Relaxed structures: P21/c La2SiO5(010) on F-43m NbFeSb(110)

2 cells of La2SiO5(010) on 5 of NbFeSb(110), with [001] along [1-1-2]; the film is strained by +5.0% and −4.6% in the plane and −0.9% along its normal. The learned potential PET-MAD placed the film on the substrate, for up to three pairs of terminations. DFT then relaxed up to 6 Å on each side of the interface, with the rest of the substrate held and the rest of the film rigid, and the same atoms of each slab alone.

The interface (55 Fe, 40 La, 55 Nb, 100 O, 55 Sb and 20 Si atoms), relaxed in r2SCAN+rVV10:
325
Lattice="4.1792 5.9102 0 -12.5375 11.8205 0 0 0 56" pbc="T T F"
Sb -0.003 3.039 7.429
Sb -8.361 8.949 7.429
Sb -4.182 8.949 7.429
Sb -0.003 8.949 7.429
Sb -8.361 14.859 7.429
Nb -0.002 0.054 7.721
Nb -4.181 5.965 7.721
Nb -0.002 5.965 7.721
Nb -8.36 11.875 7.721
Nb -4.181 11.875 7.721
Fe -6.266 7.39 7.783
Fe -2.087 7.39 7.783
Fe 2.092 7.39 7.783
Fe -10.445 13.301 7.783
Fe -6.266 13.301 7.783
Nb -2.089 2.962 9.623
Nb 2.09 2.962 9.623
Nb -6.268 8.872 9.623
Nb -2.089 8.872 9.623
Nb -6.269 14.782 9.623
Fe -4.179 4.489 9.689
Fe 0 4.489 9.689
Fe -8.358 10.399 9.689
Fe -4.179 10.399 9.689
Fe -8.358 16.31 9.689
Sb -6.269 5.913 9.759
Sb -2.09 5.913 9.759
Sb 2.089 5.913 9.759
Sb -10.448 11.823 9.759
Sb -6.269 11.823 9.759
Nb 0.001 0.015 11.819
Sb -0.001 2.97 11.76
Nb -4.178 5.925 11.819
Nb 0.001 5.925 11.819
Fe -6.269 7.399 11.827
Fe -2.09 7.399 11.827
Fe 2.089 7.399 11.827
Sb -8.359 8.88 11.76
Sb -4.18 8.88 11.76
Sb -0.001 8.88 11.76
Nb -8.358 11.835 11.819
Nb -4.178 11.835 11.819
Fe -10.448 13.309 11.827
Fe -6.269 13.309 11.827
Sb -8.359 14.79 11.76
Nb -2.09 2.955 13.882
Nb 2.09 2.955 13.882
Fe -4.179 4.433 13.882
Fe 0 4.433 13.882
Sb -6.269 5.91 13.882
Sb -2.09 5.91 13.882
Sb 2.09 5.91 13.882
Nb -6.269 8.865 13.882
Nb -2.09 8.865 13.882
Fe -8.358 10.343 13.882
Fe -4.179 10.343 13.882
Sb -10.448 11.82 13.882
Sb -6.269 11.82 13.882
Nb -6.269 14.776 13.882
Fe -8.358 16.253 13.882
Nb 0 0 15.972
Sb 0 2.955 15.972
Nb -4.179 5.91 15.972
Nb 0 5.91 15.972
Fe -6.269 7.388 15.972
Fe -2.09 7.388 15.972
Fe 2.09 7.388 15.972
Sb -8.358 8.865 15.972
Sb -4.179 8.865 15.972
Sb 0 8.865 15.972
Nb -8.358 11.82 15.972
Nb -4.179 11.82 15.972
Fe -10.448 13.298 15.972
Fe -6.269 13.298 15.972
Sb -8.358 14.776 15.972
Nb -2.09 2.955 18.061
Nb 2.09 2.955 18.061
Fe -4.179 4.433 18.061
Fe 0 4.433 18.061
Sb -6.269 5.91 18.061
Sb -2.09 5.91 18.061
Sb 2.09 5.91 18.061
Nb -6.269 8.865 18.061
Nb -2.09 8.865 18.061
Fe -8.358 10.343 18.061
Fe -4.179 10.343 18.061
Sb -10.448 11.82 18.061
Sb -6.269 11.82 18.061
Nb -6.269 14.776 18.061
Fe -8.358 16.253 18.061
Nb 0 0 20.151
Sb 0 2.955 20.151
Nb -4.179 5.91 20.151
Nb 0 5.91 20.151
Fe -6.269 7.388 20.151
Fe -2.09 7.388 20.151
Fe 2.09 7.388 20.151
Sb -8.358 8.865 20.151
Sb -4.179 8.865 20.151
Sb 0 8.865 20.151
Nb -8.358 11.82 20.151
Nb -4.179 11.82 20.151
Fe -10.448 13.298 20.151
Fe -6.269 13.298 20.151
Sb -8.358 14.776 20.151
Nb -2.09 2.955 22.241
Nb 2.09 2.955 22.241
Fe -4.179 4.433 22.241
Fe 0 4.433 22.241
Sb -6.269 5.91 22.241
Sb -2.09 5.91 22.241
Sb 2.09 5.91 22.241
Nb -6.269 8.865 22.241
Nb -2.09 8.865 22.241
Fe -8.358 10.343 22.241
Fe -4.179 10.343 22.241
Sb -10.448 11.82 22.241
Sb -6.269 11.82 22.241
Nb -6.269 14.776 22.241
Fe -8.358 16.253 22.241
Sb -0.02 2.955 24.324
Nb -4.198 5.914 24.335
Nb -0.001 5.925 24.32
Nb 4.17 5.907 24.317
Fe -6.26 7.384 24.336
Fe -2.1 7.385 24.322
Fe 2.069 7.388 24.335
Sb -8.336 8.88 24.332
Sb -4.185 8.875 24.337
Nb -8.343 11.832 24.332
Nb -4.159 11.824 24.328
Fe -10.452 13.301 24.322
Fe -6.251 13.304 24.319
Sb -8.342 14.771 24.322
Sb -0.016 8.877 24.353
Nb -2.099 2.949 26.447
Nb 2.075 2.951 26.372
Fe -0.03 4.462 26.433
Sb -2.127 5.89 26.369
Sb 2.092 5.871 26.408
Fe -8.33 10.404 26.446
Fe -4.163 10.363 26.403
Sb -10.476 11.772 26.382
Sb -6.195 11.825 26.397
Sb -2.099 11.8 26.444
Nb -6.2 14.77 26.416
Fe -8.382 16.256 26.375
Fe -4.189 4.431 26.483
Nb -2.126 8.842 26.46
Nb -6.274 8.857 26.467
Fe -2.188 7.309 28.411
Fe 2.096 7.321 28.423
Fe -6.272 7.474 28.413
Nb -8.312 11.922 28.403
Fe -10.432 13.243 28.37
Fe -6.156 13.347 28.377
Sb -8.382 14.802 28.415
Sb 0.027 2.942 28.5
Nb -0.092 5.794 28.483
Sb -0.001 8.754 28.531
Nb -0.008 0.01 28.568
Nb -4.193 6.092 28.556
Sb -4.174 9.035 28.557
Sb -8.383 9.098 28.711
Nb -4.118 12.12 28.664
O -1.703 5.654 29.879
O -6.853 12.467 30.042
O -4.199 5.631 30.622
O -8.422 17.569 30.624
La -2.067 9.966 30.928
O -4.048 11.981 30.856
La 2.305 7.319 31.044
Si -2.675 5.105 31.073
La -5.931 10.288 31.101
La -10.663 13.086 31.075
O -8.616 14.114 31.294
Si -7.259 13.269 31.423
O -2.746 3.589 31.631
O 0.032 2.687 31.728
O 0.949 5.326 31.771
O -4.092 9.261 31.761
O -6.971 8.256 31.853
Si -3.44 12.721 32.21
O -6.318 14.344 32.217
O -7.476 11.974 32.395
O -2.401 5.946 32.458
Si 0.68 3.924 32.577
La -4.394 7.266 32.718
O -2.199 11.73 32.666
La -8.26 16.04 32.651
O -1.502 8.818 32.788
O -10.41 11.451 32.811
O 2.07 3.244 33.098
La -8.708 9.825 33.155
La -0.363 6.871 33.271
O -4.384 12.91 33.513
O 2.003 7.329 33.706
O -6.331 10.164 33.749
O -0.21 4.358 33.878
La -2.52 4.038 34.337
La -6.59 12.797 34.522
O -4.266 5.625 34.629
O 4.11 5.918 34.555
O -4.205 8.817 34.661
La -2.09 10.211 34.663
La -10.379 13.188 34.7
O -8.287 14.453 34.676
Si 2.826 6.816 35.02
Si -5.505 9.735 35.047
O -0.093 8.502 35.195
O -8.504 11.461 35.154
O -1.354 6.202 35.404
O -9.574 9.117 35.37
O -0.954 2.224 35.89
O -5.133 11.089 35.89
O 2.055 5.821 36.113
O -6.304 8.776 36.113
Si -0.894 7.531 36.237
Si -9.252 10.486 36.237
La -4.397 7.101 36.522
La -8.577 15.967 36.522
O 1.908 2.823 36.572
O -2.191 8.446 36.636
O -10.55 11.401 36.636
O -2.271 11.688 36.572
La 0.174 4.435 36.794
La -4.005 13.3 36.794
O -2.191 4.113 37.418
O -6.37 12.978 37.418
O -0.1 7.067 37.562
O -8.459 10.022 37.562
La 2.265 7.389 38.185
La -6.094 10.344 38.185
O -4.282 5.489 38.348
O -8.461 14.354 38.348
O 3.996 5.776 38.408
O -4.362 8.731 38.408
La -2.308 10.058 38.462
La -10.667 13.013 38.462
Si -2.983 4.576 38.746
Si -7.162 13.441 38.746
O -0.035 2.864 38.866
O -4.214 11.73 38.866
O 1.134 5.179 39.091
O -7.224 8.134 39.091
O -3.392 3.244 39.608
O -7.571 12.11 39.608
O -2.219 5.556 39.831
O -6.398 14.422 39.831
Si 0.727 3.847 39.953
Si -3.452 12.712 39.953
La -4.123 7.23 40.238
La -8.302 16.095 40.238
O -2.073 8.553 40.289
O -10.432 11.508 40.289
O 2.026 2.934 40.352
O -2.153 11.799 40.352
La -0.338 6.945 40.513
La -8.696 9.9 40.513
O 2.027 7.264 41.135
O -6.331 10.22 41.135
O -0.064 4.309 41.281
O -4.243 13.175 41.281
La -2.427 3.989 41.906
La -6.606 12.854 41.906
O -4.162 5.598 42.126
O 4.119 5.89 42.065
O -4.239 8.845 42.065
O -8.341 14.464 42.126
La -2.034 10.185 42.179
La -10.392 13.14 42.179
Si 2.819 6.802 42.463
Si -5.539 9.757 42.463
O -0.129 8.511 42.586
O -8.488 11.466 42.586
O -1.303 6.198 42.812
O -9.661 9.153 42.812
O -0.951 2.226 43.304
O -5.13 11.091 43.304
O 2.067 5.83 43.536
O -6.291 8.785 43.536
Si -0.926 7.546 43.667
Si -9.284 10.501 43.667
O 1.9 2.831 44.007
La -4.408 7.06 43.95
O -2.28 11.696 44.007
La -8.587 15.925 43.95
O -2.206 8.452 44.103
O -10.565 11.407 44.103
La 0.194 4.435 44.205
La -3.985 13.3 44.205
O -2.18 4.14 44.791
O -6.359 13.005 44.791
O -0.114 7.063 44.976
O -8.473 10.018 44.976
La 2.319 7.444 45.489
La -6.039 10.4 45.489
O -4.353 5.374 45.776
O -8.533 14.239 45.776
O 4.002 5.74 45.922
O -4.357 8.695 45.922
Si -3.001 4.491 46.148
La -2.314 10.099 46.14
La -10.672 13.054 46.14
Si -7.18 13.356 46.148
O 1.219 5.219 46.325
O -7.139 8.174 46.325
O -0.017 2.924 46.411
O -4.196 11.79 46.411
O 0.826 8.978 46.861
O -7.533 11.933 46.861
O -2.317 5.604 47.126
O -6.496 14.469 47.126
Si 0.798 4.005 47.396
Si -3.381 12.871 47.396
La -0.449 6.888 47.522
La -8.807 9.843 47.522
La -4.137 7.176 47.597
La -8.316 16.042 47.597
O 2.114 3.138 47.807
O -6.245 6.093 47.807
O -2.203 8.36 47.764
O -10.561 11.316 47.764
O 0.079 4.832 48.557
O -4.1 13.697 48.557

The strained slab of P21/c La2SiO5(010) alone (40 La, 100 O and 20 Si atoms), relaxed in r2SCAN+rVV10:
160
Lattice="4.1792 5.9102 0 -12.5375 11.8205 0 0 0 32" pbc="T T F"
O -2.334 3.608 6.778
O -6.513 12.474 6.778
O -4.375 5.309 7.513
O -8.555 14.174 7.513
O -0.054 0.091 7.604
O -4.233 8.956 7.604
La 2.373 7.465 7.807
La -2.298 10.158 7.812
La -5.986 10.42 7.807
La -10.657 13.113 7.812
Si -3.066 4.431 7.935
Si -7.245 13.297 7.935
O 0.053 2.849 8.256
O -4.126 11.715 8.256
O 1.068 5.395 8.471
O -7.29 8.35 8.471
O -2.245 5.506 8.924
O -6.425 14.372 8.924
O 0.677 9.129 8.999
O -7.681 12.084 8.999
Si 0.742 3.98 9.214
La -4.107 7.21 9.208
Si -3.437 12.845 9.214
La -8.286 16.076 9.208
O -2.084 8.577 9.439
O -10.442 11.532 9.439
O 2.104 3.118 9.593
O -6.255 6.073 9.593
La -0.391 6.903 9.874
La -8.749 9.858 9.874
O 2.037 7.305 10.364
O -6.321 10.26 10.364
O -0.068 4.341 10.577
O -4.247 13.206 10.577
La -2.458 4.008 11.127
La -6.638 12.873 11.127
O 4.132 5.917 11.235
O -4.227 8.873 11.235
O -4.17 5.603 11.349
O -8.35 14.469 11.349
La -2.032 10.25 11.406
La -10.39 13.205 11.406
Si 2.846 6.818 11.678
Si -5.513 9.773 11.678
O -0.144 8.53 11.809
O -8.502 11.485 11.809
O -1.32 6.225 12.048
O -9.678 9.18 12.048
O -0.96 2.254 12.539
O -5.139 11.12 12.539
O 2.049 5.851 12.762
O -6.309 8.806 12.762
Si -0.9 7.561 12.886
Si -9.258 10.516 12.886
O 1.903 2.853 13.221
La -4.403 7.132 13.17
O -2.277 11.718 13.221
La -8.582 15.997 13.17
O -2.197 8.476 13.285
O -10.556 11.431 13.285
La 0.169 4.465 13.443
La -4.011 13.331 13.443
O -2.197 4.143 14.067
O -6.376 13.009 14.067
O -0.106 7.097 14.211
O -8.464 10.052 14.211
La 2.259 7.42 14.834
La -6.099 10.375 14.834
O -4.288 5.519 14.996
O -8.467 14.385 14.996
O 3.991 5.806 15.057
O -4.368 8.761 15.057
La -2.314 10.088 15.111
La -10.672 13.043 15.111
Si -2.988 4.606 15.394
Si -7.167 13.471 15.394
O -0.04 2.894 15.514
O -4.219 11.76 15.514
O 1.128 5.209 15.74
O -7.23 8.164 15.74
O -3.398 3.275 16.257
O -7.577 12.14 16.257
O -2.224 5.587 16.48
O -6.404 14.452 16.48
Si 0.721 3.877 16.602
Si -3.458 12.742 16.602
La -4.129 7.26 16.887
O -2.079 8.584 16.938
O -10.437 11.539 16.938
La -8.308 16.125 16.887
O 2.021 2.964 17
O -2.158 11.829 17
La -0.343 6.975 17.162
La -8.701 9.93 17.162
O 2.022 7.295 17.784
O -6.337 10.25 17.784
O -0.069 4.34 17.93
O -4.249 13.205 17.93
La -2.433 4.019 18.555
La -6.612 12.885 18.555
O 4.114 5.92 18.714
O -4.245 8.875 18.714
O -4.168 5.629 18.775
La -2.039 10.215 18.828
La -10.398 13.17 18.828
O -8.347 14.494 18.775
Si 2.813 6.832 19.111
Si -5.545 9.787 19.111
O -0.135 8.541 19.235
O -8.493 11.496 19.235
O -1.308 6.229 19.46
O -9.666 9.184 19.46
O -0.956 2.256 19.953
O -5.135 11.121 19.953
O 2.061 5.86 20.185
O -6.297 8.816 20.185
Si -0.932 7.577 20.316
Si -9.29 10.532 20.316
La -4.413 7.09 20.599
La -8.592 15.955 20.599
O 1.894 2.861 20.655
O -2.285 11.727 20.655
O -2.212 8.482 20.752
O -10.57 11.437 20.752
La 0.189 4.465 20.854
La -3.991 13.331 20.854
O -2.186 4.17 21.44
O -6.365 13.036 21.44
O -0.12 7.093 21.625
O -8.478 10.048 21.625
La 2.313 7.475 22.138
La -6.045 10.43 22.138
O -4.359 5.404 22.425
O -8.538 14.269 22.425
O 3.996 5.77 22.571
O -4.362 8.725 22.571
Si -3.007 4.521 22.797
La -2.319 10.13 22.789
La -10.678 13.085 22.789
Si -7.186 13.387 22.797
O 1.214 5.249 22.974
O -7.145 8.204 22.974
O -0.022 2.955 23.06
O -4.202 11.82 23.06
O 0.82 9.008 23.51
O -7.538 11.964 23.51
O -2.323 5.634 23.775
O -6.502 14.5 23.775
Si 0.792 4.036 24.045
Si -3.387 12.901 24.045
La -0.454 6.918 24.171
La -4.142 7.207 24.246
La -8.813 9.873 24.171
La -8.322 16.072 24.246
O -2.208 8.391 24.412
O -10.567 11.346 24.412
O 2.108 3.168 24.456
O -6.25 6.123 24.456
O 0.073 4.862 25.206
O -8.285 7.817 25.206
